Relaxed structures: Cmcm TlI(010) on P42/nmc ZrO2(100)

3 cells of TlI(010) on 4 of ZrO2(100), with [001] along [001]; the film is strained by +4.4% and −0.3% in the plane and −0.8% along its normal. The learned potential PET-MAD placed the film on the substrate, for up to three pairs of terminations. DFT then relaxed up to 6 Å on each side of the interface, with the rest of the substrate held and the rest of the film rigid, and the same atoms of each slab alone.

The interface (18 I, 88 O, 18 Tl and 44 Zr atoms), relaxed in r2SCAN+rVV10:
168
Lattice="0 5.2012 0 -14.3834 0 0 0 0 50.4" pbc="T T F"
O -12.586 0.977 6.606
O -8.991 0.977 6.606
O -5.395 0.977 6.606
O -1.799 0.977 6.606
O -12.586 3.428 6.661
O -8.99 3.428 6.661
O -5.395 3.428 6.661
O -1.799 3.428 6.661
Zr -10.788 2.107 6.945
Zr -7.192 2.107 6.945
Zr -3.596 2.107 6.945
Zr 0 2.107 6.945
Zr -12.585 4.759 8.211
Zr -8.989 4.759 8.211
Zr -5.393 4.759 8.211
Zr -1.797 4.759 8.211
O -14.382 0.749 8.465
O -10.786 0.749 8.465
O -7.19 0.749 8.465
O -3.594 0.749 8.465
O -10.789 3.389 8.498
O -7.193 3.389 8.498
O -3.597 3.389 8.498
O -0.001 3.389 8.498
O -12.588 4.185 10.275
O -8.992 4.185 10.275
O -5.396 4.185 10.275
O -1.8 4.185 10.275
O -12.585 1.598 10.429
O -8.989 1.598 10.429
O -5.393 1.598 10.429
O -1.797 1.598 10.429
Zr -14.381 2.546 10.432
Zr -10.785 2.546 10.432
Zr -7.189 2.546 10.432
Zr -3.593 2.546 10.432
Zr -12.585 0 12.117
Zr -8.99 0 12.117
Zr -5.394 0 12.117
Zr -1.798 0 12.117
O -10.787 1.041 12.117
O -7.192 1.041 12.117
O -3.596 1.041 12.117
O 0 1.041 12.117
O -10.787 3.642 12.117
O -7.192 3.642 12.117
O -3.596 3.642 12.117
O 0 3.642 12.117
O -12.585 1.559 13.915
O -8.99 1.559 13.915
O -5.394 1.559 13.915
O -1.798 1.559 13.915
Zr -10.787 2.601 13.915
Zr -7.192 2.601 13.915
Zr -3.596 2.601 13.915
Zr 0 2.601 13.915
O -12.585 4.16 13.915
O -8.99 4.16 13.915
O -5.394 4.16 13.915
O -1.798 4.16 13.915
Zr -12.585 0 15.713
Zr -8.99 0 15.713
Zr -5.394 0 15.713
Zr -1.798 0 15.713
O -10.787 1.041 15.713
O -7.192 1.041 15.713
O -3.596 1.041 15.713
O 0 1.041 15.713
O -10.787 3.642 15.713
O -7.192 3.642 15.713
O -3.596 3.642 15.713
O 0 3.642 15.713
O -12.585 1.559 17.511
O -8.99 1.559 17.511
O -5.394 1.559 17.511
O -1.798 1.559 17.511
Zr -10.787 2.601 17.511
Zr -7.192 2.601 17.511
Zr -3.596 2.601 17.511
Zr 0 2.601 17.511
O -12.585 4.16 17.511
O -8.99 4.16 17.511
O -5.394 4.16 17.511
O -1.798 4.16 17.511
Zr -12.585 0 19.308
Zr -8.99 0 19.308
Zr -5.394 0 19.308
Zr -1.798 0 19.308
O -10.787 1.041 19.308
O -7.192 1.041 19.308
O -3.596 1.041 19.308
O 0 1.041 19.308
O -10.787 3.642 19.308
O -7.192 3.642 19.308
O -3.596 3.642 19.308
O 0 3.642 19.308
O -12.572 1.581 21.017
O -8.979 1.593 21.036
O -5.404 1.593 21.036
O -1.811 1.583 21.016
Zr 0.001 2.526 20.995
Zr -10.778 2.556 21.023
Zr -7.191 2.571 21.034
Zr -3.604 2.557 21.023
O -12.556 4.17 21.115
O -1.83 4.173 21.115
O -8.981 4.189 21.157
O -5.403 4.189 21.157
O 0 0.873 22.838
O -0.001 3.51 22.839
O -10.791 3.476 22.933
O -3.592 3.476 22.934
O -7.192 0.833 23.023
O -10.784 0.854 22.953
O -3.6 0.853 22.955
O -7.192 3.463 22.966
Zr -12.586 4.878 23.107
Zr -1.798 4.878 23.109
Zr -8.995 4.871 23.183
Zr -5.389 4.872 23.183
Zr 0 2.241 24.392
Zr -10.844 2.226 24.524
Zr -3.54 2.225 24.526
Zr -7.192 2.224 24.572
O -12.638 1.082 24.708
O -1.745 1.082 24.71
O -12.648 3.58 24.687
O -1.735 3.58 24.689
O -9.03 1.102 24.812
O -5.354 1.102 24.813
O -9.022 3.589 24.785
O -5.363 3.589 24.785
Tl -0.012 4.855 27.142
Tl -9.437 4.863 27.175
Tl -4.959 4.862 27.175
I -11.77 2.289 27.663
I -7.197 2.279 27.689
I -2.631 2.288 27.665
I -0.015 4.875 30.506
I -9.573 4.875 30.71
I -4.841 4.875 30.711
Tl -11.937 2.274 31.007
Tl -2.483 2.273 31.011
Tl -7.211 2.273 31.112
Tl -12.001 4.875 33.711
Tl -7.207 4.875 33.711
Tl -2.412 4.875 33.711
I -9.604 2.274 34.078
I -4.809 2.274 34.078
I -0.015 2.274 34.078
I -12.001 4.874 37.002
I -7.207 4.874 37.002
I -2.412 4.874 37.002
Tl -9.603 2.274 37.369
Tl -4.809 2.274 37.369
Tl -0.014 2.274 37.369
Tl -9.616 4.876 40.129
Tl -4.822 4.876 40.129
Tl -0.027 4.876 40.129
I -12.009 2.276 40.446
I -7.215 2.276 40.446
I -2.42 2.276 40.446
I -9.613 4.878 43.433
I -4.819 4.878 43.433
I -0.024 4.878 43.433
Tl -12.009 2.266 43.739
Tl -7.215 2.266 43.739
Tl -2.42 2.266 43.739

The strained slab of Cmcm TlI(010) alone (18 I and 18 Tl atoms), relaxed in r2SCAN+rVV10:
36
Lattice="0 5.2012 0 -14.3834 0 0 0 0 30.24" pbc="T T F"
Tl -9.603 4.879 6.972
Tl -4.809 4.879 6.972
Tl -0.014 4.879 6.972
I -12 2.283 7.242
I -7.206 2.283 7.242
I -2.411 2.283 7.242
I -9.601 4.879 10.219
I -4.807 4.879 10.219
I -0.012 4.879 10.219
Tl -12 2.278 10.535
Tl -7.205 2.278 10.535
Tl -2.411 2.278 10.535
Tl -11.992 4.875 13.29
Tl -7.198 4.875 13.29
Tl -2.403 4.875 13.29
I -9.595 2.274 13.657
I -4.801 2.274 13.657
I -0.006 2.274 13.657
I -11.992 4.874 16.581
I -7.198 4.874 16.581
I -2.404 4.874 16.581
Tl -9.595 2.274 16.948
Tl -4.8 2.274 16.948
Tl -0.006 2.274 16.948
Tl -9.608 4.876 19.708
Tl -4.813 4.876 19.708
Tl -0.019 4.876 19.708
I -12.001 2.276 20.025
I -7.206 2.276 20.025
I -2.412 2.276 20.025
I -9.605 4.878 23.012
I -4.81 4.878 23.012
I -0.016 4.878 23.012
Tl -12 2.266 23.318
Tl -7.206 2.266 23.318
Tl -2.411 2.266 23.318
